Relaxed structures: amorphous SiO2/HfO2 with an oxide layer of 75% Pa and 25% Sc

Each slab has the added oxide between SiO2 below and HfO2 above. Learned potentials melted, quenched and relaxed it. DFT then relaxed only its middle, for up to 12 steps.

A slab (Hf24O114Pa6Sc2Si24), relaxed in r2SCAN:
170
Lattice="10.5 0 0 0 10.5 0 0 0 29" pbc="T T F"
O 1.223 1.496 5.033
O 0.797 4.043 5.026
O 8.543 4.627 5.002
O 10.306 6.548 5.024
O 3.434 2.932 5.317
O 5.775 4.204 5.263
O 0.224 9.252 5.362
Si 10.056 5 5.506
Si 1.808 2.898 5.642
Si 1.114 0.074 5.814
Si 7.151 4.893 5.826
O 6.842 6.506 5.858
O 2.092 7.518 5.854
Si 0.482 7.724 5.906
O 2.669 10.062 5.868
Si 4.738 3.371 6.22
O 4.549 8.046 6.164
Si 3.081 8.616 6.502
Si 5.918 7.465 6.795
O 5.706 2.26 6.99
O 10.038 4.964 7.138
O 0.391 0.531 7.183
O 1.788 3.089 7.28
O 7.397 4.171 7.273
O 6.677 8.809 7.277
O 8.363 1.619 7.368
O 4.088 4.281 7.417
O 0.072 7.45 7.482
Si 7.131 2.637 7.757
Si 9.507 0.617 7.99
O 1.87 5.605 8.142
O 5.611 6.534 8.088
O 2.691 8.867 8.067
O 8.942 9.605 8.095
Si 2.647 4.184 8.152
Si 0.286 5.98 8.162
Si 7.537 9.067 8.623
O 7.065 2.718 9.362
O 6.892 10.349 9.415
O 10.059 0.82 9.512
Si 3.219 9.253 9.534
O 10.097 5.988 9.627
Si 5.553 7.118 9.592
O 3.076 3.868 9.678
O 7.075 7.845 9.654
O 4.27 10.479 9.79
O 4.192 7.963 9.871
O 1.888 1.727 10.073
O 1.815 9.664 10.26
Si 0.885 0.527 10.431
Si 5.716 10.479 10.538
O 5.534 5.982 10.708
Si 2.55 2.933 10.888
Si 7.108 2.51 10.958
Si 10.212 6.553 11.149
O 5.995 1.368 11.315
O 1.261 7.083 11.275
O 8.502 2.156 11.64
O 9.095 7.637 11.577
O 5.85 9.263 11.604
O 1.437 3.804 11.668
O 6.642 3.864 11.701
O 0.412 0.625 11.955
O 3.612 2.429 11.979
Si 5.783 5.162 12.054
O 10.001 5.341 12.257
Si 2.073 7.34 12.672
Pa 7.349 8.257 12.699
Si 0.83 4.634 12.884
O 4.535 4.747 12.985
O 3.643 7.331 12.976
O 8.217 10.042 12.979
Hf 9.382 1.114 13.09
O 6.733 6.057 13.053
O 1.351 8.631 13.316
O 1.766 5.867 13.415
O 2.693 0.452 13.832
Pa 4.272 1.939 13.963
O 5.444 0.129 14.145
O 0.652 3.717 14.164
Si 1.528 9.932 14.269
O 6.255 2.969 14.444
O 0.082 0.163 14.543
O 9 2.454 14.603
Pa 7.621 4.35 14.751
Pa 3.875 5.853 14.756
O 6.938 8.305 14.784
O 8.608 6.032 15.183
O 3.499 3.658 15.305
O 4.255 7.82 15.618
O 1.776 9.328 15.786
Hf 0.143 3.006 15.923
O 2.235 6.283 15.895
O 4.252 1.264 16.024
Pa 5.269 9.701 15.998
O 6.025 5.313 16.057
O 1.47 1.591 16.305
Hf 7.958 7.612 16.428
O 9.44 8.748 16.466
Sc 0.091 10.34 16.692
O 8.823 3.832 16.752
O 1.329 4.104 17.108
Hf 3.049 2.568 17.186
Pa 2.309 7.808 17.337
O 6.677 8.988 17.288
O 3.872 9.296 17.741
O 10.01 1.518 17.908
O 7.026 1.487 18.023
O 4.601 3.61 18.074
Hf 5.765 5.249 18.105
O 4.066 6.361 18.07
O 7.401 6.593 18.19
O 0.854 9.441 18.29
Hf 8.484 2.826 18.365
O 0.868 6.631 18.416
O 3.967 1.197 18.543
Hf 1.108 4.702 19.046
O 2.024 2.822 19.103
Hf 5.628 2.119 19.199
O 6.912 3.8 19.172
O 10.009 3.532 19.671
Hf 3.929 9.984 19.667
Hf 0.586 1.611 19.833
O 2.555 8.298 19.832
Hf 7.131 7.58 19.944
O 5.362 8.475 19.945
Sc 3.92 6.828 20.031
O 9.117 7.958 20.012
Hf 0.371 8.809 20.104
O 5.834 5.935 20.239
O 9.772 0.123 20.338
O 2.084 0.293 20.39
O 5.602 0.511 20.39
O 2.38 5.455 20.38
O 0.523 1.747 22.004
O 4.029 1.743 21.999
O 7.534 1.744 21.999
O 0.532 6.999 22.013
O 4.038 6.998 22.005
O 7.533 6.996 22.008
O 0.53 4.473 22.202
O 4.033 4.47 22.19
O 7.532 4.469 22.199
O 0.528 9.718 22.205
O 4.029 9.718 22.198
O 7.532 9.716 22.2
Hf 2.279 0.335 22.488
Hf 5.781 0.332 22.482
Hf 9.279 0.336 22.488
Hf 2.283 5.589 22.489
Hf 5.783 5.587 22.487
Hf 9.28 5.588 22.494
Hf 0.529 3 23.589
Hf 4.031 3 23.581
Hf 7.53 2.996 23.585
Hf 4.032 8.249 23.591
Hf 7.53 8.248 23.595
Hf 0.53 8.252 23.598
O 2.279 1.708 23.955
O 5.781 1.704 23.951
O 9.276 1.705 23.962
O 2.284 4.149 24.011
O 5.778 4.146 24.011
O 9.278 4.147 24.019
O 2.289 6.957 23.963
O 5.782 6.954 23.964
O 9.28 6.956 23.97
O 2.28 9.4 24.019
O 5.78 9.398 24.015
O 9.278 9.399 24.023

A slab (Hf24O114Pa6Sc2Si24), relaxed in r2SCAN:
170
Lattice="10.5 0 0 0 10.5 0 0 0 30" pbc="T T F"
O 4.267 8.167 5.41
O 4.216 2.88 5.538
O 5.078 5.465 5.463
O 3.462 0.288 5.652
O 9.48 2.924 5.85
O 1.594 2.156 5.932
O 6.843 3.628 5.902
O 1.657 8.867 6.048
Si 5.203 6.975 6.089
Si 3.172 1.799 6.209
Si 5.261 3.991 6.163
O 6.788 7.422 6.191
Si 3.259 9.254 6.16
O 10.28 0.239 6.285
O 8.656 5.58 6.372
O 9.494 8.159 6.421
Si 0.085 1.847 6.481
Si 8.335 3.964 6.476
Si 0.212 9.227 6.772
Si 8.275 7.118 6.853
O 4.516 6.729 7.528
O 3.715 9.208 7.73
O 3.427 1.845 7.82
O 4.916 3.97 7.775
O 0.013 2.103 8.082
O 8.313 3.641 8.057
O 0.502 9.185 8.39
O 8.092 7.309 8.473
Si 3.869 7.798 8.528
Si 4.4 2.756 8.748
Si 9.313 2.744 8.951
O 2.362 7.375 8.956
O 5.733 1.923 9.143
O 8.279 1.462 9.353
Si 1.013 8.094 9.467
O 10.385 6.938 9.673
Si 8.821 7.396 9.936
O 4.674 8.256 9.873
O 3.705 0.317 10.055
Si 6.859 1.274 10.109
O 3.626 3.043 10.124
O 9.897 3.12 10.405
O 8.959 8.964 10.437
O 6.262 10.282 10.459
O 1.516 1.615 10.569
Si 4.745 9.699 10.632
Si 3.089 1.64 10.773
O 1.088 9.021 10.813
O 8.133 6.554 11.118
Si 0.195 2.044 11.361
Si 10.141 9.495 11.423
O 7.012 1.97 11.584
O 9.979 0.596 11.684
O 4.213 9.522 12.182
O 3.544 1.575 12.319
O 0.542 2.854 12.709
O 8.351 3.958 12.832
O 10.031 8.574 12.766
Si 7.201 2.809 12.927
Sc 8.236 6.009 12.988
O 5.759 3.601 13.125
Si 3.602 0.184 13.158
O 10.011 5.653 13.742
O 2.082 0.014 13.796
O 4.395 5.801 14.104
O 7.687 2.005 14.276
Si 5.464 4.599 14.348
Si 9.554 8.539 14.288
O 4.674 0.342 14.355
Pa 10.205 3.79 14.408
O 8.222 7.605 14.495
O 9.041 10.039 14.606
O 6.94 5.172 14.83
O 2.931 7.877 15.029
Si 1.528 0.927 15.063
O 0.053 1.642 15.055
O 2.662 2.027 15.332
Si 4.139 6.855 15.338
O 0.188 8.015 15.34
O 1.204 4.377 15.634
O 5.51 7.662 15.578
O 4.922 3.856 15.681
Pa 8.391 0.858 16.058
O 6.603 10.006 16.326
O 1.344 10.36 16.305
Pa 4.795 0.777 16.384
Sc 2.931 3.847 16.44
Pa 7.332 7.785 16.624
O 6.537 2.084 16.715
O 3.534 6.104 16.711
Pa 1.754 8.363 16.667
O 8.93 2.893 16.919
Pa 6.985 4.215 16.973
O 8.596 6.033 17.059
O 8.912 9.37 17.105
O 3.712 9.556 17.193
O 3.79 2.311 17.408
O 6.093 6.004 17.488
O 2.804 4.314 18.741
O 0.085 7.784 18.655
O 5.275 0.716 18.831
O 8.029 0.832 18.819
O 10.485 0.811 18.824
O 5.351 4.072 18.805
O 10.488 4.354 18.848
O 2.703 7.775 18.771
Hf 4.231 6.033 18.878
O 7.959 7.821 18.916
O 5.241 7.891 18.893
O 7.967 4.257 18.963
Hf 9.392 2.566 19.142
Hf 9.336 6.055 19.108
Hf 9.317 9.581 19.132
O 2.794 0.751 19.213
Hf 4.062 9.533 19.298
Hf 4.056 2.47 19.365
Hf 1.465 4.365 20.345
Hf 6.727 0.766 20.397
Hf 1.445 7.751 20.403
Hf 1.313 0.793 20.463
Hf 6.643 4.247 20.495
O 5.551 5.986 20.494
Hf 6.621 7.781 20.45
O 0.321 2.591 20.599
O 0.293 6.089 20.62
O 0.304 9.486 20.577
O 2.883 6.045 20.733
O 5.571 9.565 20.731
O 5.58 2.469 20.751
O 8.126 2.522 20.834
O 8.09 6.034 20.824
O 8.098 9.565 20.827
O 2.79 2.681 20.914
O 2.829 9.37 20.913
O 1.695 0.786 22.535
O 6.945 0.783 22.535
O 1.695 4.284 22.536
O 6.943 4.285 22.537
O 1.695 7.785 22.534
O 6.945 7.781 22.534
O 4.223 0.785 22.736
O 9.475 0.782 22.735
O 4.223 4.288 22.735
O 9.473 4.28 22.736
O 4.224 7.786 22.733
O 9.473 7.783 22.732
Hf 3.112 2.536 23.019
Hf 8.362 2.531 23.02
Hf 3.112 6.037 23.02
Hf 8.363 6.032 23.019
Hf 3.112 9.534 23.02
Hf 8.363 9.533 23.019
Hf 0.451 0.781 24.122
Hf 5.698 0.784 24.122
Hf 0.449 4.28 24.122
Hf 5.697 4.285 24.123
Hf 0.448 7.781 24.121
Hf 5.7 7.783 24.121
O 1.746 2.533 24.492
O 4.552 2.537 24.548
O 6.993 2.533 24.491
O 9.805 2.53 24.547
O 1.746 6.035 24.493
O 4.555 6.037 24.546
O 6.997 6.036 24.494
O 9.806 6.031 24.544
O 1.746 9.533 24.492
O 4.554 9.534 24.546
O 6.995 9.536 24.491
O 9.805 9.531 24.546

A slab (Hf24O114Pa6Sc2Si24), relaxed in r2SCAN:
170
Lattice="10.5 0 0 0 10.5 0 0 0 30" pbc="T T F"
O 6.141 0.869 5.468
O 5.346 5.989 5.646
O 4.824 8.987 5.589
O 6.362 3.542 5.695
O 8.602 1.873 5.755
O 3.577 0.885 6.089
Si 7.016 2.098 6.095
Si 4.957 0.007 6.196
O 0.947 1.643 6.229
O 10.083 3.88 6.218
O 1.465 5.712 6.323
O 9.335 6.486 6.279
Si 5.143 7.518 6.256
Si 9.977 2.309 6.564
Si 5.979 4.816 6.625
O 6.708 7.78 6.736
Si 10.425 5.354 6.774
Si 2.174 0.802 6.909
O 1.809 9.721 6.881
O 3.753 7.246 7.119
Si 7.979 6.825 7.155
O 7.331 5.355 7.344
Si 2.366 6.455 7.473
O 6.782 2.084 7.708
O 5.356 10.391 7.794
O 5.014 4.557 7.905
O 1.222 7.476 8.019
O 9.706 1.882 8.11
Si 1.21 9.049 8.228
O 10.347 5.186 8.39
O 2.41 1.189 8.505
O 8.545 7.534 8.474
O 10.334 9.829 8.504
Si 6.513 0.741 8.565
O 2.702 5.34 8.6
O 7.905 10.429 8.583
Si 9.359 0.531 8.945
Si 4.13 4.897 9.221
O 2.047 9.519 9.653
O 4.041 3.343 9.831
Si 2.292 0.641 9.984
O 6.01 1.342 9.978
Si 10.128 4.846 9.973
Si 9.085 7.457 10.03
O 9.686 3.336 10.34
O 0.115 7.825 10.345
O 4.63 5.87 10.381
O 9.286 0.81 10.52
O 8.965 5.869 10.474
Si 4.703 2.077 10.588
O 3.651 0.848 10.773
O 1.188 1.492 10.782
O 1.006 4.951 10.842
O 8.192 8.455 10.966
Si 10.18 2.009 11.12
Sc 1.702 8.262 11.447
O 3.744 8.43 11.66
O 5.013 2.555 12.094
Si 1.526 5.064 12.366
O 2.247 6.514 12.434
Pa 4.548 6.808 12.416
O 6.508 7.402 12.544
Si 7.762 8.393 12.524
O 9.988 2.146 12.7
O 2.725 3.969 12.653
O 1.232 9.411 12.932
Si 4.227 3.534 13.111
O 7.273 9.832 13.143
O 5.202 4.812 13.326
O 0.312 5.006 13.438
O 8.931 7.735 13.452
O 7.47 1.629 14.423
Si 6.846 0.117 14.501
O 4.297 2.759 14.526
Si 1.169 9.081 14.495
O 4.481 7.357 14.666
Pa 9.843 1.939 14.796
O 7.506 5.687 14.775
Pa 9.56 6.207 14.771
O 5.256 0.036 14.948
O 0.787 7.541 14.852
O 1.358 2.147 14.966
Sc 3.063 1.281 15.081
O 10.427 10.013 15.134
Pa 6.595 3.833 15.241
O 2.556 9.645 15.221
O 9.001 3.797 15.359
O 7.58 9.825 15.755
O 5.09 5.061 16.137
Si 4.583 6.578 16.074
O 9.301 7.316 16.687
Pa 4.378 9.422 16.659
O 9.629 1.301 16.819
O 6.356 2.611 16.789
O 3.185 7.015 16.821
O 5.713 7.522 16.923
Pa 9.255 9.509 16.943
O 3.242 0.924 17.014
O 5.369 0.038 18.131
O 0.298 8.667 18.375
O 8.091 0.446 18.538
O 0.952 3.115 18.582
O 7.913 5.799 18.583
O 0.933 5.985 18.618
O 7.974 8.386 18.631
O 4.036 8.553 18.648
O 0.915 0.586 18.674
Hf 6.347 1.843 18.738
O 8.061 3.015 18.72
O 4.53 5.842 18.746
Hf 2.567 1.818 18.799
O 4.449 2.782 18.767
Hf 9.745 1.781 18.948
Hf 2.764 6.866 18.877
Hf 6.284 6.924 18.909
Hf 9.643 6.928 18.908
O 2.896 0.28 20.117
Hf 0.918 9.636 20.126
Hf 4.49 4.306 20.163
Hf 0.953 4.42 20.157
Hf 7.954 4.388 20.184
Hf 7.963 9.704 20.204
Hf 4.615 9.763 20.179
O 6.263 0.388 20.419
O 2.726 5.436 20.357
O 6.237 5.507 20.441
O 9.687 5.505 20.392
O 9.69 0.293 20.456
O 2.418 8.162 20.513
O 6.148 8.254 20.506
O 2.629 2.958 20.595
O 6.242 2.999 20.558
O 9.764 2.999 20.627
O 9.692 8.207 20.6
O 0.933 4.111 22.266
O 4.427 4.114 22.264
O 7.935 4.111 22.263
O 0.932 9.36 22.261
O 4.427 9.363 22.261
O 7.935 9.361 22.258
O 0.936 1.584 22.456
O 4.435 1.588 22.455
O 7.936 1.586 22.457
O 0.938 6.833 22.457
O 4.435 6.837 22.456
O 7.937 6.835 22.45
Hf 2.685 2.705 22.748
Hf 6.186 2.703 22.747
Hf 9.687 2.702 22.748
Hf 2.685 7.954 22.747
Hf 6.187 7.952 22.742
Hf 9.688 7.952 22.744
Hf 0.935 0.116 23.846
Hf 4.434 0.119 23.845
Hf 7.936 0.115 23.844
Hf 0.936 5.367 23.85
Hf 4.435 5.37 23.847
Hf 7.937 5.369 23.843
O 2.684 4.078 24.22
O 6.185 4.078 24.215
O 9.686 4.075 24.219
O 2.683 9.327 24.216
O 6.186 9.326 24.21
O 9.685 9.324 24.213
O 2.686 1.269 24.275
O 6.185 1.267 24.273
O 9.686 1.265 24.275
O 2.688 6.52 24.277
O 6.188 6.518 24.271
O 9.685 6.518 24.273

A slab (Hf24O114Pa6Sc2Si24), relaxed in r2SCAN:
170
Lattice="10.5 0 0 0 10.5 0 0 0 30" pbc="T T F"
O 1.266 4.502 5.438
O 0.423 7.21 5.546
O 9.204 5.132 5.615
O 2.024 1.841 5.763
O 6.231 4.824 5.803
O 1.295 9.807 5.831
O 7.524 7.031 5.872
Si 0.225 5.643 6.003
O 9.134 9.117 5.986
O 6.347 9.361 5.953
O 3.734 3.728 6.147
Si 7.704 5.474 6.209
Si 2.143 3.384 6.267
Si 0.193 8.676 6.271
Si 7.675 8.526 6.433
O 3.873 10.435 6.355
Si 2.305 0.413 6.497
Si 4.957 4.532 6.831
Si 5.14 9.681 7.028
O 4.251 5.845 7.47
O 0.579 5.734 7.596
O 1.551 3.405 7.809
O 7.866 5.01 7.758
O 4.654 8.32 7.767
O 0.396 8.59 7.863
O 5.615 3.677 8.048
O 2.048 0.667 8.081
O 7.579 8.41 8.059
O 5.914 10.472 8.23
O 7.849 2.363 8.497
Si 7.139 3.821 8.577
Si 4.088 7.032 8.557
Si 1.022 4.642 8.721
O 2.556 7.418 8.908
Si 7.001 9.549 9.053
Si 1.189 8.236 9.211
O 2.424 4.937 9.512
O 8.291 10.484 9.456
Si 2.481 0.264 9.614
Si 8.556 1.561 9.761
O 5.008 6.58 9.814
O 10.155 2 9.877
O 10.406 4.756 9.912
O 4.035 -0.001 9.972
O 1.555 9.525 10.049
O 6.708 4.424 10.074
O 0.13 7.378 10.122
O 6.159 9.007 10.328
O 2.041 1.369 10.661
Si 5.597 5.412 10.789
Si 0.792 2.265 11.036
Si 0.046 6.029 10.999
O 7.869 1.949 11.146
Si 2.562 4.818 11.125
Si 4.963 9.799 11.132
O 4.166 4.808 11.438
O 1.697 3.517 11.556
O 1.528 5.953 11.745
O 9.262 5.892 11.974
O 6.506 6.019 11.994
O 3.825 8.97 12.001
O 5.784 0.124 12.247
O 10.434 1.972 12.396
Sc 8.326 2.323 12.949
Si 7.872 5.755 12.853
O 7.765 4.216 13.481
Si 3.83 8.987 13.631
Si 0.414 1.988 14.002
O 5.284 8.324 13.98
O 7.914 6.739 14.104
O 1.784 1.206 14.202
O 4.665 3.012 14.187
O 2.545 8.204 14.236
Hf 6.179 10.474 14.204
O 6.927 1.788 14.279
O 4.044 10.467 14.356
O 9.511 1.366 14.513
O 0.624 3.508 14.454
O 7.778 9.387 14.702
O 0.208 9.222 15.077
Hf 6.441 3.623 15.18
Pa 3.302 2.225 15.352
Hf 6.615 7.579 15.364
O 5.895 5.565 15.521
Si 1.489 8.321 15.467
O 2.838 4.569 15.806
Sc 0.87 4.933 15.772
O 0.926 6.918 16.075
O 5.758 9.675 16.162
Pa 9.299 10.297 16.179
O 5.008 3.308 16.682
O 7.672 3.401 16.69
O 4.586 7.425 16.677
O 7.738 0.786 16.807
O 0.459 1.341 16.842
O 2.193 8.946 16.79
O 3.731 1.08 17.044
Pa 4.299 5.374 17.133
O 7.655 7.761 17.067
O 0.47 4.168 17.461
Pa 4.315 9.444 17.495
O 10.025 9.138 18.199
Hf 7.576 2.261 18.284
Pa 0.499 2.43 18.583
O 3.272 3.928 18.566
O 2.467 6.285 18.649
Pa 0.952 7.717 18.646
O 5.925 5.868 18.675
O 5.841 0.812 18.765
O 9.243 1.037 18.817
Hf 7.418 7.318 18.934
O 9.438 6.543 18.955
O 5.699 8.626 19.127
O 2.412 1.39 19.182
Hf 4.306 2.227 19.215
O 2.927 9.026 19.173
O 8.918 3.538 19.257
O 6.147 3.239 19.351
O 7.916 8.848 20.238
O 0.834 3.783 20.255
Hf 2.557 4.944 20.323
Hf 9.603 5.072 20.319
Hf 9.471 10.167 20.287
O 0.694 8.975 20.448
Hf 6.186 10.142 20.39
Hf 5.758 4.851 20.464
Hf 2.274 10.368 20.473
O 4.276 0.651 20.817
O 4.107 3.504 20.816
O 7.628 5.881 20.771
O 0.834 6.223 20.797
O 7.724 0.848 20.894
O 0.555 0.97 20.863
O 4.208 6.107 20.882
O 5.964 4.947 22.513
O 2.461 4.955 22.51
O 9.46 4.95 22.51
O 2.455 10.201 22.51
O 5.962 10.198 22.515
O 9.452 10.201 22.513
O 2.461 2.225 22.711
O 5.961 2.222 22.718
O 9.459 2.226 22.714
O 2.459 7.478 22.695
O 5.958 7.472 22.703
O 9.456 7.475 22.7
Hf 0.708 1.111 22.999
Hf 4.209 1.111 23.006
Hf 7.71 1.108 23.006
Hf 0.707 6.36 22.988
Hf 4.206 6.358 22.993
Hf 7.708 6.356 22.993
Hf 2.461 3.697 24.096
Hf 5.962 3.693 24.1
Hf 9.462 3.696 24.098
Hf 2.457 8.941 24.089
Hf 5.959 8.939 24.093
Hf 9.457 8.94 24.092
O 0.712 2.545 24.527
O 4.21 2.545 24.532
O 7.712 2.543 24.534
O 0.71 4.986 24.461
O 4.208 4.985 24.465
O 7.713 4.984 24.468
O 0.708 7.79 24.515
O 4.205 7.79 24.519
O 7.707 7.787 24.52
O 0.704 10.23 24.464
O 4.203 10.229 24.468
O 7.706 10.228 24.473

A slab (Hf24O114Pa6Sc2Si24), relaxed in r2SCAN:
170
Lattice="10.5 0 0 0 10.5 0 0 0 30" pbc="T T F"
O 4.432 2.27 5.381
O 1.666 3.479 5.498
O 6.175 0.134 5.666
O 9.395 3.806 5.725
O 7.003 2.709 5.799
O 8.606 9.774 6.05
Si 5.783 1.675 6.108
Si 3.135 2.977 6.114
O 7.207 5.324 6.341
O 6.801 7.912 6.323
Si 0.353 3.848 6.449
O 0.163 8.031 6.373
Si 7.929 3.869 6.451
Si 7.053 9.508 6.492
O 0.58 0.2 6.606
O 3.737 4.37 6.679
O 2.503 6.864 6.825
Si 10.016 9.482 6.789
O 2.725 1.775 7.119
O 0.433 5.36 7.066
Si 6.63 6.561 7.228
Si 0.928 6.899 7.279
Si 3.577 5.791 7.425
O 5.041 6.431 7.516
Si 1.262 1.297 7.609
O 0.365 2.667 7.596
O 5.627 1.62 7.742
O 8.175 3.65 8.038
O 6.676 9.743 8.065
O 9.646 9.429 8.357
O 7.392 6.573 8.672
Si 6.426 0.661 8.8
O 0.65 7.372 8.834
O 2.892 5.455 8.856
O 1.536 0.612 9.038
O 7.923 1.244 9.063
Si 8.203 2.809 9.433
Si 10.199 8.484 9.546
O 2.151 3.02 9.924
O 5.635 0.559 10.145
Si 2.564 4.579 10.187
Si 7.528 7.046 10.231
O 8.968 7.752 10.293
Si 1.879 1.464 10.389
O 9.519 2.891 10.383
O 6.992 3.37 10.39
O 0.57 8.945 10.815
O 3.186 0.671 10.916
O 1.471 5.522 10.9
O 6.416 8.057 10.884
O 3.898 4.422 11.121
O 7.621 5.76 11.195
Si 4.698 0.681 11.41
O 0.738 1.464 11.525
Si 7.268 4.284 11.72
Si 10.024 2.623 11.955
Pa 0.993 7.223 12.099
O 4.873 2.066 12.266
Si 4.501 3.696 12.421
Si 6.135 8.596 12.42
O 5.277 10.04 12.414
O 8.443 3.595 12.603
O 0.514 3.722 12.659
O 5.953 4.353 12.676
O 2.297 8.54 12.902
O 9.611 7.048 13.123
O 7.599 8.855 13.118
O 9.58 1.603 13.242
O 5.163 7.612 13.225
O 2.597 0.602 13.545
O 2.183 6.077 13.535
O 3.491 3.621 13.676
Si 8.703 8.043 14.04
Hf 1.521 4.312 14.241
Hf 0.705 0.735 14.284
Hf 3.504 7.827 14.358
Sc 8.677 2.909 14.615
O 9.964 9.026 14.643
Pa 4.081 1.305 14.652
O 1.7 2.369 15.095
O 5.755 2.215 15.234
O 9.886 4.374 15.159
O 7.898 7.351 15.23
O 4.196 9.499 15.289
O 1.704 7.591 15.604
O 9.873 1.415 15.725
O 4.416 6.574 15.775
O 1.328 10.154 15.832
Si 0.589 8.725 15.914
O 1.847 4.823 16.215
O 7.201 4.873 16.302
Sc 6.436 6.771 16.473
O 8.005 2.522 16.599
O 3.557 1.069 16.749
O 8.062 10.252 16.694
O 4.024 3.73 16.864
Si 8.833 1.144 16.951
Pa 9.287 5.062 17.213
Pa 6.019 3.323 17.347
O 10.321 8.446 17.311
Pa 2.018 2.699 17.374
Pa 3.116 6.047 17.405
Hf 4.241 9.657 17.432
O 5.966 8.588 17.478
O 0.014 3.57 17.687
O 3.1 8.099 17.831
O 8.117 6.912 17.865
O 5.885 1.388 18.053
Hf 7.844 8.95 18.159
O 5.255 5.714 18.27
O 9.262 1.108 18.498
O 1.069 6.181 18.55
O 1.641 1.224 18.652
O 8.128 4.164 18.777
O 2.559 4.166 18.939
Hf 0.448 7.999 19.278
O 4.104 10.332 19.309
O 5.508 3.333 19.712
O 9.277 9.01 19.733
O 7.031 10.123 19.702
Hf 5.545 1.137 20.004
O 1.786 9.06 20.055
Hf 5.312 5.223 20.245
Hf 8.932 0.421 20.334
Hf 2.177 0.418 20.372
Hf 1.541 5.177 20.407
O 10.392 4.054 20.571
O 3.545 6.072 20.726
Hf 8.474 4.043 20.752
O 7.183 5.686 20.81
O 0.241 1.123 20.93
O 7.51 1.935 20.858
O 0.324 6.761 20.892
O 3.728 1.593 20.966
O 1.942 0.096 22.527
O 5.443 0.1 22.527
O 8.949 0.096 22.527
O 1.941 5.346 22.528
O 5.44 5.349 22.526
O 8.949 5.347 22.527
O 1.941 2.624 22.723
O 5.438 2.627 22.72
O 8.939 2.625 22.725
O 1.938 7.874 22.727
O 5.438 7.876 22.723
O 8.935 7.873 22.725
Hf 0.19 1.511 23.011
Hf 3.689 1.513 23.01
Hf 7.188 1.515 23.012
Hf 0.187 6.761 23.013
Hf 3.687 6.764 23.012
Hf 7.186 6.763 23.013
Hf 1.941 4.098 24.112
Hf 5.439 4.099 24.11
Hf 8.942 4.098 24.112
Hf 1.939 9.349 24.112
Hf 5.438 9.349 24.112
Hf 8.939 9.348 24.112
O 0.191 0.141 24.485
O 3.688 0.144 24.483
O 7.19 0.143 24.482
O 0.19 2.952 24.534
O 3.691 2.952 24.537
O 7.187 2.953 24.536
O 0.191 5.393 24.487
O 3.689 5.394 24.485
O 7.19 5.392 24.482
O 0.186 8.201 24.537
O 3.689 8.204 24.538
O 7.184 8.202 24.54
